Relaxed structures: Pnnm NiSb2(010) on Cc Cu2SiSe3(010)

2 cells of NiSb2(010) on 1 of Cu2SiSe3(010), with [10-1] along [100]; the film is strained by +4.4% and +1.1% in the plane and −2.1% along its normal. The learned potential PET-MAD placed the film on the substrate, for up to three pairs of terminations. DFT then relaxed up to 6 Å on each side of the interface, with the rest of the substrate held and the rest of the film rigid, and the same atoms of each slab alone.

The interface (16 Cu, 8 Ni, 16 Sb, 24 Se and 8 Si atoms), relaxed in r2SCAN+rVV10:
72
Lattice="6.6531 0 0 2.1079 6.3166 0 0 0 48" pbc="T T F"
Se 4.475 5.409 6.837
Se 6.721 2.44 6.995
Si 4.844 3.396 7.691
Cu 0.564 0.263 7.841
Cu 5.365 6.154 8.936
Se 3.399 2.298 8.989
Cu 1.105 3.074 9.082
Se 7.728 5.5 9.208
Cu 4.363 3.161 10.997
Si 2.21 6.156 11.025
Se 6.661 2.242 11.105
Se 4.387 5.552 11.051
Se 7.708 5.404 12.949
Se 3.349 2.386 13.018
Si 1.179 3.006 13.02
Cu 5.435 6.314 13.044
Se 6.693 2.358 14.858
Cu 2.163 6.3 14.893
Cu 4.435 3.141 15.008
Se 4.42 5.517 15.043
Cu 1.054 3.156 16.856
Se 7.73 5.544 16.882
Si 5.559 6.164 16.881
Se 3.327 2.246 16.952
Se 4.381 5.404 18.792
Se 6.676 2.386 18.861
Si 4.506 3.006 18.863
Cu 2.108 6.314 18.887
Se 3.366 2.358 20.701
Cu 5.489 6.3 20.735
Cu 1.109 3.141 20.851
Se 7.747 5.517 20.886
Cu 4.381 3.156 22.699
Se 4.403 5.544 22.725
Si 2.233 6.164 22.724
Se 6.654 2.246 22.794
Cu 3.386 0.042 24.657
Se 3.35 2.421 24.727
Si 1.17 3.01 24.699
Se 7.734 5.418 24.672
Se 6.627 2.343 26.496
Se 4.476 5.539 26.622
Cu 2.191 6.257 26.723
Cu 4.351 3.161 26.793
Cu 1.177 3.172 28.336
Si 5.494 6.284 28.497
Se 7.718 5.552 28.746
Se 3.377 2.305 28.798
Sb 6.519 2.236 30.327
Sb 4.228 5.368 30.512
Ni 4.159 2.883 31.118
Ni 8.502 6.105 31.104
Sb 4.066 0.459 32.038
Sb 1.73 3.581 32.009
Sb 0.669 0.436 33.394
Sb 5.066 3.564 33.4
Ni 5.145 6.038 34.24
Ni 7.413 2.879 34.252
Sb 3.116 2.184 35.072
Sb 7.506 5.336 35.069
Sb 6.425 2.165 36.485
Sb 4.152 5.324 36.485
Ni 4.074 2.869 37.299
Ni 8.455 6.027 37.299
Sb 4.006 0.421 38.101
Sb 1.733 3.58 38.101
Sb 0.504 0.292 39.7
Sb 4.884 3.45 39.7
Ni 7.323 2.81 40.18
Ni 5.05 5.968 40.18
Sb 2.803 1.948 41.192
Sb 7.183 5.106 41.192

The strained slab of Pnnm NiSb2(010) alone (8 Ni and 16 Sb atoms), relaxed in r2SCAN+rVV10:
24
Lattice="6.6531 0 0 2.1079 6.3166 0 0 0 24" pbc="T T F"
Sb 6.127 1.952 6.628
Sb 3.855 5.11 6.629
Ni 3.992 2.812 7.602
Ni 8.372 5.97 7.602
Sb 3.831 0.299 8.077
Sb 1.558 3.457 8.078
Sb 0.726 0.46 9.642
Sb 5.106 3.618 9.642
Ni 7.435 2.898 10.478
Ni 5.162 6.056 10.478
Sb 3.146 2.203 11.282
Sb 7.526 5.361 11.282
Sb 6.455 2.192 12.702
Sb 4.183 5.35 12.702
Ni 4.105 2.895 13.516
Ni 8.486 6.054 13.516
Sb 4.036 0.448 14.318
Sb 1.764 3.606 14.318
Sb 0.535 0.318 15.917
Sb 4.915 3.477 15.917
Ni 7.353 2.836 16.397
Ni 5.081 5.995 16.397
Sb 2.834 1.974 17.409
Sb 7.214 5.133 17.409
